Relaxed point defects in Lu3AlO6 (R-3)

Each is one defect in a periodic cell, named by the atoms that it adds and removes. Nearby atoms may have rearranged, and its site needn't be the most stable one. Unless it was free, the lattice is the bulk crystal's, which may come from another functional.

One interstitial Co atom (Al8CoLu24O48, charge +1, atomic moments summing to 2 μB), loosely relaxed in r2SCAN:
81
Lattice="0 0 -10.4285 -9.06 5.2308 -3.4762 9.06 5.2308 -3.4762" pbc="T T T"
O 0.571 9.059 -16.126
Lu -1.515 8.557 -15.313
O 2.917 8.054 -14.637
Al -9.058 5.231 -13.863
O 3.87 4.156 -13.175
O -1.007 9.119 -13.202
O 0.577 3.799 -12.767
O -1.503 5.453 -12.772
O 0.953 6.447 -12.783
O 7.562 5.442 -12.653
Lu -3.652 5.765 -12.596
Lu 2.294 8.175 -12.566
Lu 5.36 5.737 -12.53
Lu -1.403 3.461 -11.818
Lu -6.649 4.874 -11.835
Lu 2.233 4.905 -11.787
Lu -0.815 7.329 -11.789
O -5.433 6.649 -11.622
O 3.578 6.642 -11.597
O -2.98 7.637 -11.592
O 5.517 3.909 -11.158
O -3.518 3.959 -11.195
O 2.844 2.816 -11.144
O 0.653 8.934 -11.137
Co -9.058 5.23 -11.03
O -1.017 3.972 -9.765
O -7.393 5.033 -9.725
O 1.667 5.032 -9.699
O -0.627 6.805 -9.706
O -3.969 6.434 -9.294
O 5.108 6.413 -9.305
O 3.004 8.065 -9.29
O 0.931 1.196 -9.175
Lu 2.292 2.95 -9.061
Lu -3.165 4.417 -9.123
Lu 5.93 4.386 -9.089
Lu 0.841 8.366 -9.047
Al 0.008 5.27 -8.711
Lu -0.892 2.266 -8.359
Lu -5.94 6.093 -8.311
Lu 3.132 6.08 -8.311
Lu -2.295 7.518 -8.338
O -3.037 2.433 -8.144
O 3.962 4.044 -8.119
O -5.123 4.062 -8.118
O -0.946 9.248 -8.042
O 0.631 3.73 -7.684
O -1.669 5.434 -7.722
O 7.406 5.43 -7.662
O 1.018 6.59 -7.665
Al -4.54 2.622 -6.973
Al 4.54 2.622 -6.972
O -2.929 7.594 -6.287
O -0.661 1.542 -6.248
O -5.579 6.518 -6.229
O 3.525 6.505 -6.223
O 2.998 2.836 -5.831
O -3.586 3.806 -5.818
O 5.482 3.83 -5.816
Lu -2.244 5.511 -5.653
Lu 0.834 3.129 -5.612
Lu 6.828 5.549 -5.571
Lu 1.411 7.003 -5.577
Al 4.562 7.821 -5.234
Al -0.001 0.004 -5.049
Lu -5.359 4.719 -4.865
Lu -2.305 2.276 -4.835
Lu 3.699 4.71 -4.834
O -0.588 6.612 -4.669
O -0.955 3.995 -4.644
O -7.532 5.013 -4.565
O 1.521 5.006 -4.645
O 0.997 1.332 -4.181
O -3.866 6.299 -4.241
O 5.202 6.286 -4.191
Al 0.001 5.217 -3.497
O -2.852 2.371 -2.754
O -5.108 4.127 -2.812
Lu 1.394 1.772 -2.09
Al 4.495 2.601 -1.757
O -0.577 1.428 -1.089

One interstitial Co atom (Al8CoLu24O48, charge -1), loosely relaxed in r2SCAN:
81
Lattice="0 0 -10.4285 -9.06 5.2308 -3.4762 9.06 5.2308 -3.4762" pbc="T T T"
O 0.612 9.016 -16.375
Lu -1.395 8.677 -15.389
O 5.131 6.332 -14.615
O 2.843 8.083 -14.645
O -1.07 8.755 -13.284
O -5.233 4.179 -13.178
O 7.509 5.451 -12.961
O 0.589 3.832 -12.763
O -1.535 5.45 -12.808
O 0.967 6.439 -12.792
Lu -3.729 5.748 -12.572
Lu 2.333 8.167 -12.554
Lu 5.393 5.725 -12.527
Lu -1.414 3.468 -11.877
Lu 2.263 4.918 -11.821
Lu -0.834 7.255 -11.79
Lu -6.929 4.938 -11.729
O -5.502 6.636 -11.596
O 3.599 6.642 -11.596
O -3.007 7.604 -11.563
O 2.893 2.847 -11.186
O 5.504 3.878 -11.226
O -3.522 3.96 -11.195
O 0.699 8.84 -11.096
Co 8.203 5.372 -10.184
O -1.007 3.954 -9.808
O 1.697 5.047 -9.754
O -0.625 6.755 -9.692
O -7.253 5.02 -9.586
O 0.988 1.234 -9.432
O -3.944 6.422 -9.309
O 5.095 6.41 -9.294
O 3.024 8.049 -9.276
Lu 6 4.354 -9.179
Lu 2.328 2.954 -9.123
Lu -3.118 4.387 -9.118
Lu 0.86 8.291 -9.018
Al 0.023 5.225 -8.737
Lu -0.827 2.134 -8.49
Lu -2.283 7.505 -8.36
Al -8.875 5.196 -8.278
Lu -5.858 6.117 -8.303
Lu 3.165 6.051 -8.327
O -3.02 2.421 -8.196
O -0.938 9.228 -8.17
O 3.98 4.036 -8.136
O -5.076 4.058 -8.08
O 0.704 3.711 -7.786
O -1.651 5.412 -7.712
O 1.038 6.515 -7.685
O 7.495 5.423 -7.57
Al -4.506 2.615 -6.969
Al 4.537 2.632 -6.984
O -0.737 1.941 -6.383
O -2.896 7.584 -6.303
O -5.536 6.51 -6.216
O 3.523 6.524 -6.244
O 3.016 2.847 -5.833
O -3.573 3.802 -5.801
O 5.472 3.828 -5.799
Lu 0.841 3.189 -5.677
Lu -2.229 5.527 -5.626
Lu 1.422 7.012 -5.623
Lu 6.792 5.568 -5.54
Al -4.519 7.827 -5.253
Lu -2.286 2.246 -4.868
Lu -5.361 4.701 -4.841
Lu 3.701 4.728 -4.847
O -7.541 5.013 -4.734
O 1.539 5.024 -4.655
O -0.551 6.624 -4.731
O -0.936 4.011 -4.612
O 1.06 1.412 -4.171
O -3.874 6.274 -4.229
Al -9.038 5.224 -3.566
Al 0.013 5.239 -3.52
O -2.901 2.394 -2.769
O 3.88 4.153 -2.793
Lu 1.435 1.819 -2.081
Al -4.551 2.634 -1.754
O -0.566 1.446 -1.222

One interstitial Co atom (Al8CoLu24O48, charge -3), loosely relaxed in r2SCAN:
81
Lattice="0 0 -10.4285 -9.06 5.2308 -3.4762 9.06 5.2308 -3.4762" pbc="T T T"
Al -4.463 7.876 -15.646
Lu -1.242 8.847 -15.278
O 2.839 8.096 -14.687
O -3.864 6.314 -14.618
O 5.041 6.351 -14.608
Al 0.007 5.254 -13.916
O 3.878 4.18 -13.198
O 7.444 5.443 -13.232
O -1.137 8.845 -13.061
O -1.55 5.442 -12.768
O 0.951 6.454 -12.754
O 0.598 3.863 -12.716
Lu 5.395 5.735 -12.563
Lu 2.279 8.24 -12.6
Lu -3.756 5.728 -12.53
Al -4.586 2.66 -12.17
Lu -1.405 3.46 -11.823
Lu -7.038 4.961 -11.8
Lu 2.27 4.954 -11.785
Lu -0.848 7.244 -11.736
O -5.514 6.646 -11.605
O 3.588 6.665 -11.6
O -3.031 7.601 -11.525
O 5.592 3.959 -11.212
O 2.982 2.924 -11.131
O -3.531 3.956 -11.144
O 0.666 8.863 -11.038
Al 4.548 7.831 -10.436
Co 9.059 5.23 -10.328
O 0.994 1.294 -9.757
O -1.008 3.918 -9.777
O 1.681 5.016 -9.723
O -0.622 6.711 -9.653
O -7.096 5.058 -9.581
O -3.937 6.398 -9.289
O 5.113 6.412 -9.274
O 3.046 8.014 -9.238
Lu 2.271 2.924 -9.089
Lu -3.08 4.344 -9.058
Lu 5.995 4.369 -9.123
Lu 0.871 8.243 -8.958
Al -0.008 5.16 -8.694
O -0.957 9.24 -8.374
Lu -0.775 1.883 -8.327
Lu 3.154 6.02 -8.306
Lu -5.849 6.105 -8.256
Lu -2.292 7.513 -8.346
O -2.998 2.363 -8.128
O 3.978 4.023 -8.124
O -5.065 4.038 -8.05
O 0.633 3.638 -7.737
O -1.66 5.421 -7.668
O 1.039 6.419 -7.654
O 7.345 5.453 -7.562
Al 4.507 2.609 -6.961
O -2.887 7.629 -6.299
O 0.628 8.957 -6.281
O 3.504 6.501 -6.245
O -5.501 6.57 -6.175
O -0.827 1.787 -6.107
O 2.996 2.827 -5.8
O 5.417 3.817 -5.762
O -3.573 3.853 -5.807
Lu 0.788 3.085 -5.648
Lu -2.221 5.622 -5.581
Lu 1.398 7.037 -5.61
Lu 6.704 5.585 -5.484
Lu -5.361 4.721 -4.868
O -7.523 5.014 -4.9
Lu -2.358 2.341 -4.783
Lu 3.636 4.721 -4.831
O 1.496 5.005 -4.651
O -0.546 6.684 -4.654
Al 0.003 0.002 -4.624
O -0.96 4.055 -4.578
O 1.052 1.376 -4.083
O -5.16 4.148 -2.823
O -2.937 2.415 -2.704
Lu 1.485 1.866 -2.004
O -0.58 1.439 -1.422
Al 0.001 0 -0.272

One interstitial Co atom (Al8CoLu24O48, charge -2, atomic moments summing to 0.9 μB), loosely relaxed in r2SCAN:
81
Lattice="0 0 -10.4285 -9.06 5.2308 -3.4762 9.06 5.2308 -3.4762" pbc="T T T"
Lu -1.324 8.789 -15.369
O 2.794 8.125 -14.667
O 5.053 6.365 -14.619
O 7.445 5.449 -13.224
O -1.089 8.748 -13.186
O -1.555 5.442 -12.787
O 0.956 6.454 -12.762
O 0.592 3.862 -12.732
Lu 5.393 5.735 -12.564
Lu 2.297 8.208 -12.565
Lu -3.77 5.734 -12.546
Al -4.592 2.668 -12.183
Lu -1.415 3.461 -11.847
Lu 2.269 4.94 -11.807
Lu -7.089 4.971 -11.74
Lu -0.852 7.228 -11.747
O -5.545 6.633 -11.585
O 3.594 6.658 -11.598
O -3.026 7.604 -11.554
O 2.96 2.897 -11.16
O 5.559 3.924 -11.234
O -3.536 3.96 -11.169
O 0.673 8.838 -11.042
Co 8.77 5.245 -10.283
O -1.009 3.898 -9.784
O 0.985 1.274 -9.662
O 1.693 5.023 -9.741
O -0.619 6.704 -9.664
O -7.243 5.044 -9.533
O -3.94 6.409 -9.308
O 5.137 6.406 -9.294
O 3.052 8.016 -9.258
Lu 6.043 4.364 -9.171
Lu 2.296 2.94 -9.115
Lu -3.088 4.361 -9.087
Lu 0.877 8.239 -8.974
Al 0.006 5.162 -8.711
Lu -0.813 1.952 -8.387
Lu -2.286 7.507 -8.364
Lu 3.178 6.023 -8.323
Lu -5.851 6.11 -8.285
O -0.941 9.229 -8.339
O -3.003 2.387 -8.161
O 4 4.023 -8.158
O -5.069 4.047 -8.076
Al -8.948 5.226 -8.105
O 0.665 3.635 -7.762
O -1.655 5.411 -7.685
O 1.05 6.428 -7.67
O 7.426 5.445 -7.589
Al -4.497 2.606 -6.966
Al 4.518 2.628 -6.979
O 3.506 6.52 -6.251
O -2.876 7.621 -6.309
O -0.76 1.85 -6.203
O -5.502 6.551 -6.211
O 0.613 8.982 -6.184
O 3.003 2.842 -5.819
O -3.566 3.833 -5.812
O 5.437 3.826 -5.783
Lu 0.816 3.152 -5.655
Lu -2.222 5.593 -5.601
Lu 1.406 7.028 -5.632
Lu 6.73 5.586 -5.508
Al -4.482 7.855 -5.242
Lu -5.36 4.713 -4.868
O -7.527 5.013 -4.868
Lu -2.315 2.316 -4.818
Lu 3.662 4.733 -4.842
O -0.544 6.674 -4.697
O -0.948 4.052 -4.592
O 1.515 5.027 -4.646
O -3.873 6.299 -4.21
O 1.067 1.421 -4.107
Al -9.051 5.232 -3.722
Al 0.007 5.262 -3.498
O -5.209 4.165 -2.803
O 3.88 4.171 -2.788
O -2.932 2.412 -2.742
Lu 1.48 1.862 -2.034
O -0.565 1.444 -1.392

One interstitial Co atom (Al8CoLu24O48, atomic moments summing to 1 μB), loosely relaxed in r2SCAN:
81
Lattice="0 0 -10.4285 -9.06 5.2308 -3.4762 9.06 5.2308 -3.4762" pbc="T T T"
O 0.584 9.031 -16.323
Lu -1.474 8.638 -15.471
O 2.923 8.067 -14.688
Co 0.266 9.795 -13.653
O -1.25 8.849 -13.351
O 7.502 5.467 -12.843
O 0.957 6.474 -12.781
O 0.583 3.834 -12.741
O -1.495 5.469 -12.747
Lu -3.653 5.764 -12.588
Lu 5.334 5.769 -12.572
Lu 2.305 8.234 -12.626
Lu -6.737 4.908 -11.948
Lu -1.394 3.464 -11.803
Lu 2.23 4.948 -11.787
Lu -0.814 7.331 -11.784
O -5.437 6.67 -11.685
O 3.564 6.675 -11.612
O -2.989 7.644 -11.56
O -3.504 3.965 -11.184
O 5.505 3.965 -11.241
O 2.887 2.868 -11.141
O 0.638 8.985 -11.04
Al 4.513 7.85 -10.453
O -7.073 5.143 -9.84
O -1.014 3.868 -9.713
O 1.656 5.029 -9.705
O -0.619 6.762 -9.704
O 0.943 1.235 -9.341
O -3.959 6.416 -9.32
O 5.096 6.413 -9.312
O 3.011 8.057 -9.269
Lu 2.275 2.961 -9.071
Lu -3.131 4.373 -9.102
Lu 5.89 4.366 -9.143
Lu 0.85 8.327 -8.988
Al -0.003 5.212 -8.699
Lu -2.297 7.504 -8.383
Lu -0.842 2.07 -8.291
Lu -5.873 6.124 -8.301
Lu 3.128 6.072 -8.312
O -3.02 2.4 -8.13
O 3.957 4.049 -8.13
O -5.104 4.068 -8.088
O -0.961 9.24 -8.116
O 0.634 3.682 -7.685
O -1.672 5.432 -7.72
O 1.015 6.526 -7.654
O 7.319 5.425 -7.623
Al 4.527 2.624 -6.99
O -2.936 7.6 -6.326
O -0.723 1.669 -6.162
O -5.554 6.544 -6.21
O 3.525 6.509 -6.249
O 2.992 2.844 -5.844
O -3.585 3.824 -5.83
O 5.453 3.823 -5.797
Lu 0.812 3.16 -5.602
Lu -2.24 5.545 -5.646
Lu 1.411 7.013 -5.578
Lu 6.769 5.559 -5.525
Lu -5.348 4.728 -4.886
Lu 3.674 4.72 -4.854
Lu -2.352 2.317 -4.822
Al -0.045 0.128 -4.695
O -0.586 6.634 -4.716
O -0.974 4.03 -4.6
O -7.518 5.029 -4.63
O 1.512 5.02 -4.633
O -3.86 6.321 -4.238
O 5.146 6.31 -4.209
O 1.05 1.403 -4.122
Al -0.008 5.25 -3.492
O -5.102 4.149 -2.828
O 3.839 4.176 -2.778
O -2.864 2.39 -2.732
Lu 1.438 1.829 -2.035
Al -4.515 2.619 -1.765
Al 4.511 2.633 -1.769
O -0.571 1.42 -1.207
Al -0.007 0.021 -0.032

One interstitial Co atom (Al8CoLu24O48, charge +2, atomic moments summing to 3 μB), loosely relaxed in r2SCAN:
81
Lattice="0 0 -10.4285 -9.06 5.2308 -3.4762 9.06 5.2308 -3.4762" pbc="T T T"
O 0.562 9.088 -15.999
Lu -1.567 8.499 -15.362
O 2.94 8.06 -14.639
O -0.985 9.151 -13.253
O 3.862 4.156 -13.168
O 0.576 3.79 -12.777
O -1.492 5.454 -12.78
O 0.957 6.447 -12.8
Lu -3.629 5.777 -12.624
Lu 2.301 8.162 -12.576
O 7.589 5.442 -12.534
Lu 5.349 5.74 -12.518
Al -0.003 10.455 -11.962
Lu -6.571 4.858 -11.882
Lu -1.404 3.463 -11.831
Lu 2.222 4.902 -11.784
Lu -0.805 7.326 -11.793
O -5.417 6.647 -11.635
O 3.574 6.643 -11.602
O -2.965 7.642 -11.604
O 5.511 3.889 -11.164
O -3.516 3.965 -11.217
O 2.822 2.806 -11.137
O 0.661 8.934 -11.141
Al 0.002 0.001 -10.344
O -1.019 4.009 -9.788
O -7.436 5.029 -9.776
O 1.67 5.044 -9.689
O -0.617 6.826 -9.709
O -3.98 6.442 -9.302
O 5.108 6.409 -9.322
O 2.996 8.071 -9.298
O 0.92 1.182 -9.085
Lu -3.186 4.43 -9.149
Lu 5.925 4.385 -9.096
Lu 2.3 2.966 -9.048
Lu 0.842 8.378 -9.031
Al 0.014 5.295 -8.712
Lu -0.916 2.347 -8.41
Lu -2.298 7.512 -8.354
Lu -5.943 6.103 -8.311
Lu 3.136 6.092 -8.302
O -3.045 2.45 -8.159
O 3.967 4.049 -8.124
O -5.137 4.073 -8.129
O -0.95 9.241 -7.96
O 0.618 3.744 -7.687
O -1.675 5.432 -7.742
O 7.409 5.421 -7.663
O 1.018 6.616 -7.652
Co 0.02 0.026 -7.52
Al -4.546 2.627 -6.98
Al 4.546 2.626 -6.981
O -0.645 1.497 -6.307
O -2.957 7.574 -6.308
O -5.604 6.516 -6.233
O 3.531 6.5 -6.211
O 2.994 2.835 -5.845
O -3.59 3.795 -5.823
O 5.489 3.83 -5.821
Lu -2.242 5.486 -5.675
Lu 0.837 3.138 -5.62
Lu 6.837 5.536 -5.557
Lu 1.416 6.995 -5.561
Al 4.581 7.805 -5.235
Lu -5.358 4.718 -4.874
Lu -2.313 2.264 -4.834
Lu 3.705 4.703 -4.832
O -0.958 3.975 -4.655
O 1.52 5.002 -4.652
O -0.6 6.599 -4.684
O -7.532 5.012 -4.497
O -3.865 6.297 -4.265
O 0.99 1.33 -4.19
O 5.223 6.271 -4.181
Al -0.001 5.21 -3.506
O -2.84 2.348 -2.756
O -5.079 4.113 -2.832
Lu 1.379 1.767 -2.081
Al 4.469 2.595 -1.761
O -0.581 1.428 -1.022

One interstitial Co atom (Al8CoLu24O48, charge +4, atomic moments summing to 1 μB), loosely relaxed in r2SCAN:
81
Lattice="0 0 -10.4285 -9.06 5.2308 -3.4762 9.06 5.2308 -3.4762" pbc="T T T"
O 0.539 9.134 -15.868
Lu -1.6 8.45 -15.379
O 2.952 8.066 -14.64
Al -9.054 5.231 -13.795
O -0.932 9.275 -13.362
O 3.852 4.153 -13.14
O 0.572 3.768 -12.791
O -1.483 5.446 -12.786
O 0.957 6.438 -12.812
Lu -3.611 5.786 -12.648
Lu 2.298 8.136 -12.589
Lu 5.333 5.736 -12.487
O 7.654 5.437 -12.371
Lu -6.509 4.851 -11.908
Lu -1.4 3.463 -11.831
Lu 2.199 4.887 -11.769
Lu -0.79 7.3 -11.773
O -5.4 6.65 -11.641
O 3.565 6.643 -11.615
O -2.938 7.66 -11.64
O -0.576 1.431 -11.36
O 5.509 3.871 -11.162
O -3.516 3.968 -11.231
O 0.652 8.944 -11.186
O 2.79 2.78 -11.121
Co -9.044 5.229 -11.052
O -7.567 5.028 -9.892
O -1.021 4.037 -9.802
O 1.674 5.053 -9.67
O -0.604 6.844 -9.709
O 5.098 6.414 -9.339
O -3.975 6.455 -9.312
O 2.978 8.084 -9.315
Lu -3.202 4.446 -9.167
Lu 5.906 4.4 -9.108
Lu 2.304 2.979 -9.022
Lu 0.835 8.397 -9.039
O 0.885 1.127 -8.913
Al 0.015 5.314 -8.712
Al 9.046 5.238 -8.506
Lu -0.934 2.404 -8.413
Lu -2.295 7.514 -8.351
Lu -5.923 6.129 -8.296
Lu 3.131 6.107 -8.299
O -3.059 2.464 -8.169
O -5.166 4.087 -8.165
O 3.97 4.055 -8.134
O -0.951 9.245 -7.881
O -1.678 5.432 -7.758
O 0.607 3.762 -7.685
O 7.409 5.432 -7.692
O 1.015 6.656 -7.642
Al -4.565 2.636 -6.987
Al 4.565 2.636 -6.988
O -0.577 1.399 -6.403
O -2.984 7.56 -6.325
O -5.624 6.517 -6.233
O 3.538 6.484 -6.192
O 3.007 2.839 -5.858
O -3.606 3.792 -5.835
O 5.508 3.839 -5.834
Lu -2.241 5.464 -5.694
Lu 0.857 3.153 -5.636
Lu 6.854 5.532 -5.556
Lu 1.425 6.972 -5.54
Al 4.596 7.79 -5.233
Lu -5.358 4.717 -4.873
Lu -2.339 2.272 -4.817
Lu 3.724 4.693 -4.813
O -0.956 3.944 -4.686
O 1.529 4.995 -4.655
O -0.604 6.583 -4.685
O -7.529 5.01 -4.417
O -3.866 6.292 -4.281
O 1 1.322 -4.228
O 5.254 6.257 -4.16
Al -0.001 5.19 -3.512
O -5.05 4.09 -2.85
O -2.831 2.331 -2.751
Lu 1.364 1.76 -2.08
Al 4.455 2.585 -1.758

One interstitial Li atom (Al8LiLu24O48, charge -1), relaxed in r2SCAN:
81
Lattice="0 0 -10.4285 -9.06 5.2308 -3.4762 9.06 5.2308 -3.4762" pbc="T T T"
Al -0.021 10.404 -17.269
O 0.575 9.067 -16.033
Lu -1.602 8.462 -15.139
O 2.936 8.066 -14.665
O -0.859 9.323 -13.226
O 0.969 6.45 -12.855
O 0.587 3.775 -12.79
O -1.454 5.384 -12.77
Lu -3.541 5.984 -12.695
O 7.572 5.421 -12.581
Lu 2.287 8.192 -12.604
Lu 5.376 5.739 -12.548
Lu -6.598 4.89 -11.876
Lu -0.839 7.388 -11.931
Lu -1.429 3.457 -11.82
Lu 2.229 4.903 -11.819
O 3.569 6.654 -11.655
O -5.383 6.679 -11.641
O 2.814 2.806 -11.159
O -3.503 3.989 -11.21
O 5.397 3.987 -11.233
O -2.915 7.656 -11.235
O 0.692 8.965 -11.166
Li -9.035 5.222 -10.981
Al 4.514 7.833 -10.481
O -1.009 3.969 -9.768
O -7.368 5.067 -9.801
O 1.696 5.027 -9.721
O -0.599 6.785 -9.742
O 5.109 6.377 -9.367
O 2.996 8.036 -9.328
O -4.024 6.426 -9.2
O 0.947 1.185 -9.13
Lu 2.302 2.951 -9.061
Lu 5.964 4.227 -9.098
Lu -3.178 4.425 -9.147
Lu 0.828 8.348 -9.094
Al 0.016 5.276 -8.745
Lu -0.887 2.246 -8.402
Lu -2.284 7.514 -8.381
Lu -5.977 6.077 -8.32
Lu 3.167 6.063 -8.333
O -3.033 2.445 -8.164
O 3.975 4.03 -8.098
O -5.131 4.052 -8.136
O -0.937 9.238 -8.056
O 0.638 3.736 -7.714
O -1.671 5.43 -7.745
O 7.418 5.426 -7.655
O 1.034 6.586 -7.692
Al 4.532 2.626 -6.898
O -0.624 1.545 -6.321
O -5.645 6.503 -6.251
O 3.524 6.535 -6.255
O -2.944 7.587 -6.309
O 2.979 2.838 -5.827
O -3.6 3.776 -5.838
O 5.439 3.859 -5.707
Lu -2.266 5.501 -5.687
Lu 0.818 3.131 -5.642
Lu 6.826 5.546 -5.572
Lu 1.392 7.032 -5.61
Al 0.003 0.026 -5.097
Lu -2.31 2.216 -4.887
Lu -5.374 4.685 -4.872
Lu 3.674 4.753 -4.844
O -0.577 6.552 -4.751
O -0.974 3.964 -4.672
O 1.504 5.006 -4.686
O -7.543 4.983 -4.526
O -3.951 6.262 -4.361
O 0.967 1.348 -4.197
O 5.194 6.311 -4.212
Al -0.007 5.193 -3.532
O -2.843 2.358 -2.786
O -5.067 4.15 -2.832
O 3.823 4.154 -2.796
Lu 1.362 1.749 -2.081
Al -4.478 2.628 -1.787
Al 4.468 2.603 -1.807
O -0.589 1.41 -1.042

One interstitial Li atom (Al8LiLu24O48, atomic moments summing to 0.6 μB), relaxed in r2SCAN:
81
Lattice="0 0 -10.4285 -9.06 5.2308 -3.4762 9.06 5.2308 -3.4762" pbc="T T T"
Al -0.016 10.426 -17.281
O 0.564 9.064 -16.045
Lu -1.552 8.505 -15.219
O 2.932 8.061 -14.66
O -0.905 9.281 -13.232
O 0.583 3.781 -12.785
O -1.471 5.41 -12.778
O 0.963 6.45 -12.831
Lu -3.599 5.864 -12.656
O 7.568 5.425 -12.587
Lu 2.294 8.186 -12.595
Lu 5.369 5.734 -12.547
Lu -6.63 4.883 -11.872
Lu -0.828 7.373 -11.892
Lu -1.414 3.46 -11.824
Lu 2.23 4.902 -11.812
O 3.574 6.646 -11.635
O -5.41 6.662 -11.64
O -2.96 7.649 -11.419
O 2.824 2.808 -11.157
O -3.506 3.989 -11.217
O 5.44 3.954 -11.204
O 0.674 8.951 -11.165
Li -9.04 5.228 -10.961
Al 4.518 7.84 -10.475
O -1.017 3.967 -9.767
O -7.394 5.052 -9.793
O 1.678 5.03 -9.721
O -0.623 6.799 -9.746
O 5.113 6.386 -9.345
O 2.998 8.048 -9.32
O -3.997 6.434 -9.25
O 0.935 1.184 -9.13
Lu 2.291 2.951 -9.062
Lu 5.947 4.308 -9.113
Lu -3.17 4.425 -9.144
Lu 0.83 8.357 -9.082
Al 0.008 5.274 -8.739
Lu -0.889 2.248 -8.39
Lu -2.288 7.516 -8.354
Lu -5.963 6.081 -8.327
Lu 3.148 6.071 -8.335
O -3.035 2.44 -8.165
O 3.967 4.038 -8.117
O -5.126 4.057 -8.136
O -0.941 9.242 -8.042
O 0.631 3.736 -7.706
O -1.672 5.435 -7.737
O 7.409 5.429 -7.667
O 1.022 6.592 -7.693
Al 4.534 2.626 -6.94
O -0.626 1.531 -6.312
O 3.528 6.523 -6.251
O -2.934 7.59 -6.29
O -5.618 6.505 -6.25
O 2.989 2.836 -5.834
O -3.592 3.786 -5.833
O 5.465 3.843 -5.766
Lu -2.255 5.505 -5.67
Lu 0.827 3.129 -5.637
Lu 6.831 5.548 -5.576
Lu 1.403 7.019 -5.606
Al 0 0.017 -5.095
Lu -2.299 2.241 -4.871
Lu -5.37 4.697 -4.877
Lu 3.689 4.732 -4.849
O -0.962 3.974 -4.666
O 1.518 5.005 -4.674
O -0.571 6.571 -4.729
O -7.54 4.992 -4.53
O -3.928 6.275 -4.311
O 0.981 1.336 -4.197
O 5.201 6.301 -4.209
Al 0.002 5.2 -3.525
O -2.842 2.366 -2.778
O -5.083 4.148 -2.824
O 3.847 4.153 -2.784
Lu 1.374 1.755 -2.088
Al -4.485 2.613 -1.78
Al 4.473 2.601 -1.79
O -0.583 1.416 -1.051
